Relaxed surfaces of NaSiTaO5 (C2/c)

Miller indices refer to the conventional cell with roughly a = 6.7 Å, b = 8.8 Å, c = 7.3 Å, beta = 114.9°. A slab's termination, or an adsorbate's site, needn't be the most stable one. Unless it was free, the lattice is the bulk crystal's, which may come from another functional.

A (100) slab (8 Na, 40 O, 8 Si and 8 Ta atoms), relaxed in r2SCAN:
64
Lattice="7.3484 0 0 0 8.6527 0 0 0 26.439" pbc="T T F"
O 4.998 3.698 7.25
O 1.324 4.954 7.25
Na 2.715 3.189 7.418
Na 6.389 5.464 7.418
O 6.864 1.831 8.075
O 3.19 6.821 8.075
O 1.984 0.544 8.27
O 5.658 8.108 8.27
Si 5.544 2.793 8.4
Si 1.87 5.859 8.4
Ta 0.154 0.162 8.747
Ta 3.828 8.491 8.747
O 4.36 1.718 8.884
O 0.686 6.934 8.884
O 6.027 3.701 9.705
O 2.353 4.952 9.705
O 7.327 0.517 10.564
O 3.653 8.136 10.564
O 1.663 2.444 11.196
O 5.337 6.209 11.196
Ta 2.252 4.31 11.504
Ta 5.926 4.343 11.504
O 4.079 3.725 11.6
O 0.405 4.928 11.6
Si 0.435 1.561 11.794
Si 4.109 7.091 11.794
Na 4.091 1.504 11.876
Na 0.416 7.149 11.876
O 6.514 2.491 12.189
O 2.839 6.161 12.189
O 0.887 0.529 12.939
O 4.561 8.124 12.939
O 2.069 3.798 13.5
O 5.744 4.855 13.5
O 3.791 1.835 14.25
O 0.117 6.818 14.25
Si 2.522 2.765 14.645
Na 6.214 2.822 14.563
Na 2.54 5.83 14.563
Si 6.196 5.888 14.645
O 6.226 0.601 14.839
O 2.552 8.051 14.839
Ta 0.705 0.017 14.935
Ta 4.379 8.636 14.935
O 1.294 1.882 15.243
O 4.968 6.77 15.243
O 2.978 3.809 15.875
O 6.652 4.843 15.875
O 4.278 0.626 16.734
O 0.604 8.027 16.734
O 5.945 2.608 17.555
O 2.27 6.045 17.555
Ta 2.803 4.164 17.692
Ta 6.477 4.488 17.692
Si 4.761 1.533 18.039
Si 1.086 7.12 18.039
O 0.973 3.782 18.169
O 4.647 4.871 18.169
O 3.441 2.495 18.364
O 7.115 6.158 18.364
Na 0.242 1.137 19.021
Na 3.916 7.515 19.021
O 5.306 0.628 19.189
O 1.632 8.025 19.189

A (110) slab (6 Na, 30 O, 6 Si and 6 Ta atoms), relaxed in r2SCAN:
48
Lattice="5.5012 0 0 -1.9555 7.0834 0 0 0 28.646" pbc="T T F"
Na 4.065 1.342 7.563
O 0.644 1.996 7.565
O 1.659 5.325 7.741
O -1.239 5.483 8.106
Si 2.896 4.8 8.624
O 3.006 3.218 8.818
O 2.489 0.479 8.941
Ta 0.322 5.687 9.131
Ta 1.306 2.096 9.211
O 0.447 3.818 9.694
O -0.177 0.987 10.033
O 2.474 5.582 10.096
O -0.601 6.008 10.872
Si 3.431 6.718 10.911
Na 4.189 2.873 11.011
O 2.043 1.985 11.207
O 2.871 6.905 12.411
Si 1.69 2.423 12.696
Na 0.879 5.762 12.721
O 0.287 3.286 12.786
O 2.934 3.384 13.165
O 1.515 1.117 13.691
O -0.917 5.473 14.054
Ta 0 0 14.323
Ta -0.978 3.542 14.323
O 4.463 1.611 14.592
O 2.03 5.966 14.955
O 0.612 3.7 15.481
Na 2.667 1.321 15.925
O 3.259 3.798 15.86
Si 1.855 4.66 15.95
O 0.675 0.179 16.235
O 1.503 5.099 17.439
Na -0.643 4.211 17.635
Si 0.115 0.366 17.735
O 4.147 1.075 17.774
O 1.072 1.501 18.55
O 3.723 6.096 18.613
O 3.099 3.266 18.952
Ta 2.24 4.988 19.435
Ta 3.223 1.396 19.515
O 1.057 6.605 19.705
O 0.54 3.866 19.828
Si 0.649 2.283 20.022
O 4.785 1.6 20.54
O 1.887 1.758 20.905
O 2.901 5.088 21.081
Na -0.519 5.741 21.083

A (001) slab (8 Na, 40 O, 8 Si and 8 Ta atoms), relaxed in r2SCAN:
64
Lattice="6.7958 0 0 0 8.6527 0 0 0 28.1628" pbc="T T F"
Na 2.998 1.119 7.153
O 1.164 8.448 7.588
O 4.896 0.31 8.016
O 3.071 3.122 7.982
O 2.523 5.853 8.074
Si 1.563 7.076 8.425
O 0.032 6.691 8.822
Ta 6.373 0.035 8.912
Ta 3.416 4.395 9.169
O 5.193 3.805 9.687
O 0.085 1.752 9.767
O 2.115 7.896 9.783
O 3.886 6.065 10.397
O 2.467 3.736 10.638
Si 5.971 2.779 10.673
O 5.831 8.154 10.707
Na 6.085 5.853 10.825
Na 2.345 1.433 10.858
Si 2.798 7.049 11.008
O 4.957 1.889 11.617
O 0.057 3.721 11.673
O 1.603 6.195 11.74
O 3.341 8.215 11.997
Ta 5.218 0.063 12.415
Ta 1.779 4.336 12.44
O 0.211 0.605 13.067
O 3.572 4.86 13.125
O 2.047 2.513 13.221
O 5.418 6.851 13.191
O 0.924 4.974 14.003
Na 1.053 7.212 14.023
Si 1.03 1.57 14.099
Na 4.392 2.886 14.14
Si 4.415 5.896 14.064
O 4.521 0.648 14.16
O 3.398 6.84 14.942
O 1.873 0.534 15.038
O 0.027 2.525 14.972
O 5.234 4.931 15.096
Ta 3.666 0.009 15.723
Ta 0.227 4.389 15.748
O 2.104 3.889 16.166
O 3.842 1.869 16.423
O 0.488 6.215 16.546
O 5.388 8.047 16.49
Si 2.647 2.723 17.155
Na 6.156 1.527 17.337
Na 3.1 5.759 17.305
O 6.41 3.828 17.455
Si 6.27 7.105 17.489
O 2.978 8.062 17.525
O 1.559 1.739 17.766
O 3.33 3.57 18.38
O 5.359 6.079 18.396
O 0.252 8.131 18.476
Ta 2.029 0.069 18.994
O 5.413 2.365 19.341
Ta 5.868 4.362 19.25
Si 3.882 2.75 19.738
O 2.922 1.527 20.088
O 0.549 4.637 20.147
O 2.374 7.448 20.181
O 4.281 4.121 20.575
Na 2.447 5.446 21.01
